Relaxed structures from a DFT study of one F atom on free-standing pristine monolayer 1H-WS2

They can include metastable forms, forms that only their symmetry keeps from distorting, and reference structures, such as a clean host or a free molecule. Many lattices were held, and may come from another functional. Learned potentials proposed many of the starting structures, and made any amorphous part.

A sheet (1 F, 54 S and 27 W atoms, net moment 1 μB), relaxed in r2SCAN+rVV10:
82
Lattice="14.2861 8.2481 0 -14.2861 8.2481 0 0 0 17" pbc="T T F"
S -3.174 3.658 6.083
S -0.002 3.658 6.083
S 3.173 3.655 6.084
S -7.938 6.406 6.082
S -4.763 6.408 6.081
S -1.588 6.407 6.082
S 1.587 6.409 6.081
S 4.762 6.406 6.082
S 7.936 6.407 6.084
S -12.701 9.155 6.088
S -9.527 9.155 6.085
S -6.352 9.156 6.082
S -3.176 9.156 6.08
S 0 9.156 6.079
S 3.175 9.156 6.082
S 6.35 9.155 6.085
S 9.524 9.155 6.088
S 12.698 9.159 6.081
S -7.938 11.905 6.082
S -4.765 11.904 6.08
S -1.588 11.905 6.08
S 1.589 11.904 6.08
S 4.762 11.905 6.083
S 7.937 11.903 6.084
S -3.178 14.653 6.08
S 0.001 14.653 6.08
S 3.173 14.656 6.085
W -4.763 4.577 7.642
W -1.588 4.575 7.644
W 1.586 4.578 7.642
W 4.761 4.573 7.643
W -9.525 7.323 7.644
W -6.351 7.323 7.642
W -3.175 7.324 7.641
W 0 7.325 7.641
W 3.174 7.323 7.642
W 6.348 7.322 7.644
W 9.524 7.322 7.646
W -11.113 10.07 7.647
W -7.938 10.072 7.643
W -4.763 10.072 7.64
W -1.588 10.072 7.639
W 1.587 10.072 7.641
W 4.762 10.072 7.643
W 7.936 10.071 7.647
W -6.351 12.82 7.642
W -3.178 12.818 7.64
W 0.001 12.818 7.64
W 3.174 12.821 7.643
W 6.349 12.821 7.643
W -1.588 15.563 7.637
W 1.585 15.571 7.646
W -0.001 1.83 7.651
W 11.111 10.079 7.651
S -1.588 0.93 9.172
S -3.18 3.668 9.206
S 0.003 3.668 9.205
S 3.172 3.659 9.204
S -7.936 6.406 9.204
S -4.762 6.41 9.202
S -1.588 6.41 9.202
S 1.586 6.41 9.202
S 4.76 6.406 9.203
S 7.935 6.404 9.204
S -12.698 9.153 9.21
S -9.524 9.155 9.205
S -6.35 9.156 9.202
S -3.175 9.157 9.2
S -0.001 9.157 9.201
S 3.173 9.156 9.202
S 6.347 9.155 9.205
S 9.52 9.153 9.21
S -7.938 11.905 9.203
S -4.764 11.902 9.201
S -1.588 11.904 9.2
S 1.587 11.903 9.202
S 4.762 11.905 9.203
S 7.937 11.907 9.204
S -3.179 14.647 9.202
S 0.002 14.647 9.202
S 3.174 14.653 9.204
F -1.593 1.617 10.921

A sheet (1 F, 54 S and 27 W atoms, net moment 1 μB), relaxed in r2SCAN+rVV10:
82
Lattice="14.2861 8.2481 0 -14.2861 8.2481 0 0 0 17" pbc="T T F"
S -1.587 0.93 6.085
S 1.585 0.93 6.086
S -6.351 3.678 6.085
S -3.176 3.681 6.084
S -0.001 3.679 6.085
S 3.174 3.681 6.083
S 6.35 3.678 6.085
S -11.113 6.427 6.091
S -7.939 6.427 6.088
S -4.765 6.428 6.084
S -1.588 6.428 6.083
S 1.587 6.428 6.083
S 4.763 6.428 6.084
S 7.938 6.427 6.088
S 11.112 6.427 6.091
S -9.526 9.175 6.087
S -6.351 9.177 6.086
S -3.178 9.176 6.084
S -0.001 9.177 6.083
S 3.177 9.176 6.084
S 6.35 9.177 6.086
S 9.524 9.175 6.088
S -4.762 11.927 6.088
S -1.589 11.925 6.083
S 1.589 11.925 6.083
S 4.761 11.927 6.088
S 0 14.679 6.085
W -3.175 1.85 7.645
W -0.001 1.847 7.647
W 3.173 1.85 7.645
W -7.937 4.594 7.647
W -4.764 4.595 7.644
W -1.588 4.597 7.644
W 1.587 4.597 7.644
W 4.762 4.595 7.644
W 7.936 4.594 7.647
W -9.525 7.343 7.65
W -6.351 7.344 7.646
W -3.176 7.344 7.643
W -0.001 7.344 7.643
W 3.175 7.343 7.643
W 6.35 7.344 7.646
W 9.524 7.343 7.65
W -7.938 10.093 7.646
W -4.764 10.093 7.646
W -1.59 10.09 7.643
W 1.589 10.09 7.643
W 4.762 10.093 7.646
W 7.937 10.093 7.647
W -3.174 12.843 7.649
W -0.001 12.834 7.641
W 3.173 12.842 7.65
W -12.7 7.351 7.654
W 12.699 7.351 7.654
S -1.593 0.94 9.208
S 1.591 0.94 9.209
S -6.349 3.678 9.207
S -3.176 3.682 9.205
S -0.001 3.682 9.206
S 3.174 3.682 9.204
S 6.348 3.678 9.206
S -11.11 6.425 9.213
S -7.936 6.427 9.208
S -4.763 6.428 9.205
S -1.588 6.429 9.204
S 1.587 6.429 9.204
S 4.761 6.428 9.205
S 7.934 6.427 9.208
S 11.108 6.425 9.213
S -9.527 9.179 9.207
S -6.351 9.177 9.206
S -3.177 9.174 9.205
S -0.001 9.176 9.203
S 3.176 9.174 9.205
S 6.35 9.177 9.206
S 9.525 9.179 9.207
S -4.764 11.925 9.207
S -1.591 11.919 9.205
S 1.589 11.919 9.206
S 4.762 11.925 9.208
S -0.001 14.702 9.178
F -0.008 15.417 10.917

A sheet (1 F, 54 S and 27 W atoms, net moment 1 μB), relaxed in r2SCAN+rVV10:
82
Lattice="14.2861 8.2481 0 -14.2861 8.2481 0 0 0 17" pbc="T T F"
S -3.178 3.647 6.044
S -0.001 3.648 6.033
S 3.176 3.647 6.043
S -7.938 6.397 6.045
S -4.763 6.397 6.046
S -1.589 6.399 6.044
S 1.587 6.4 6.044
S 4.761 6.398 6.045
S 7.936 6.397 6.045
S -12.698 9.146 6.044
S -9.525 9.146 6.046
S -6.35 9.146 6.045
S -3.176 9.149 6.045
S -0.001 9.148 6.046
S 3.174 9.149 6.045
S 6.348 9.147 6.045
S 9.523 9.146 6.046
S 12.695 9.146 6.044
S -7.936 11.895 6.044
S -4.762 11.896 6.046
S -1.587 11.897 6.046
S 1.586 11.898 6.046
S 4.761 11.897 6.046
S 7.934 11.895 6.045
S -3.176 14.646 6.046
S -0.001 14.648 6.048
S 3.174 14.646 6.047
W -0.001 1.813 7.604
W -4.766 4.563 7.605
W -1.593 4.566 7.603
W 1.591 4.566 7.602
W 4.765 4.563 7.605
W -9.525 7.313 7.606
W -6.35 7.313 7.606
W -3.176 7.316 7.605
W -0.001 7.315 7.606
W 3.174 7.317 7.605
W 6.349 7.314 7.606
W 9.523 7.313 7.606
W -11.113 10.063 7.606
W -7.937 10.063 7.605
W -4.763 10.063 7.605
W -1.589 10.065 7.606
W 1.587 10.065 7.606
W 4.761 10.064 7.606
W 7.935 10.063 7.606
W 11.111 10.063 7.606
W -6.35 12.813 7.605
W -3.175 12.813 7.606
W -0.001 12.814 7.607
W 3.173 12.813 7.607
W 6.348 12.813 7.606
W -1.59 15.563 7.607
W 1.588 15.563 7.607
S -0.001 3.639 9.114
S -3.182 3.647 9.167
S 3.18 3.647 9.166
S -7.937 6.397 9.167
S -4.763 6.397 9.165
S -1.59 6.403 9.166
S 1.588 6.403 9.166
S 4.761 6.397 9.165
S 7.935 6.397 9.167
S -12.699 9.147 9.168
S -9.525 9.146 9.166
S -6.35 9.146 9.166
S -3.176 9.149 9.166
S -0.001 9.148 9.166
S 3.174 9.149 9.166
S 6.348 9.146 9.166
S 9.523 9.146 9.167
S 12.697 9.146 9.169
S -7.936 11.895 9.166
S -4.763 11.896 9.166
S -1.588 11.897 9.167
S 1.586 11.897 9.167
S 4.761 11.896 9.166
S 7.934 11.895 9.167
S -3.176 14.645 9.167
S -0.001 14.647 9.167
S 3.175 14.645 9.167
F -0.017 3.253 10.967

A sheet (1 F, 54 S and 27 W atoms, net moment 1 μB), relaxed in r2SCAN+rVV10:
82
Lattice="14.2861 8.2481 0 -14.2861 8.2481 0 0 0 17" pbc="T T F"
S -1.688 0.974 6.93
S 1.686 0.974 6.93
S -6.349 3.665 6.939
S -3.19 3.694 6.94
S 3.188 3.694 6.939
S 6.348 3.665 6.938
S -0.001 3.755 6.901
S -11.035 6.371 6.901
S -7.914 6.408 6.939
S -4.762 6.423 6.935
S -1.594 6.439 6.939
S 1.592 6.439 6.938
S 4.76 6.423 6.934
S 7.912 6.408 6.938
S 11.033 6.371 6.901
S -9.493 9.162 6.94
S -6.345 9.159 6.935
S -3.183 9.162 6.935
S -0.001 9.166 6.938
S 3.181 9.162 6.935
S 6.343 9.16 6.935
S 9.491 9.163 6.94
S -4.781 11.897 6.939
S -1.606 11.888 6.94
S 1.604 11.888 6.94
S 4.779 11.898 6.939
S -0.001 14.548 6.93
F -0.001 0 8.499
W -3.236 1.868 8.5
W 3.234 1.867 8.5
W -0.001 2.03 8.499
W -7.926 4.576 8.501
W -4.77 4.599 8.501
W -1.584 4.615 8.5
W 1.582 4.615 8.5
W 4.768 4.599 8.5
W 7.924 4.576 8.5
W -12.529 7.233 8.5
W 12.528 7.233 8.5
W -9.499 7.311 8.5
W -6.34 7.333 8.501
W -3.183 7.341 8.501
W -0.001 7.345 8.5
W 3.18 7.341 8.5
W 6.337 7.333 8.5
W 9.497 7.311 8.5
W -7.92 10.079 8.5
W -4.768 10.071 8.501
W -1.599 10.067 8.501
W 1.597 10.067 8.5
W 4.766 10.071 8.5
W 7.918 10.079 8.501
W -3.206 12.818 8.501
W -0.001 12.761 8.5
W 3.205 12.818 8.5
S -1.688 0.974 10.069
S 1.686 0.974 10.069
S -6.35 3.665 10.063
S -3.189 3.694 10.061
S 3.188 3.694 10.06
S 6.347 3.665 10.063
S -0.001 3.754 10.099
S -11.036 6.371 10.099
S -7.915 6.408 10.063
S -4.762 6.423 10.067
S -1.594 6.439 10.062
S 1.592 6.439 10.062
S 4.759 6.422 10.066
S 7.912 6.408 10.062
S 11.034 6.371 10.099
S -9.494 9.163 10.06
S -6.345 9.16 10.067
S -3.183 9.162 10.067
S -0.001 9.166 10.063
S 3.181 9.162 10.066
S 6.343 9.159 10.066
S 9.492 9.163 10.061
S -4.781 11.898 10.063
S -1.606 11.888 10.061
S 1.604 11.888 10.061
S 4.779 11.898 10.063
S -0.001 14.549 10.069
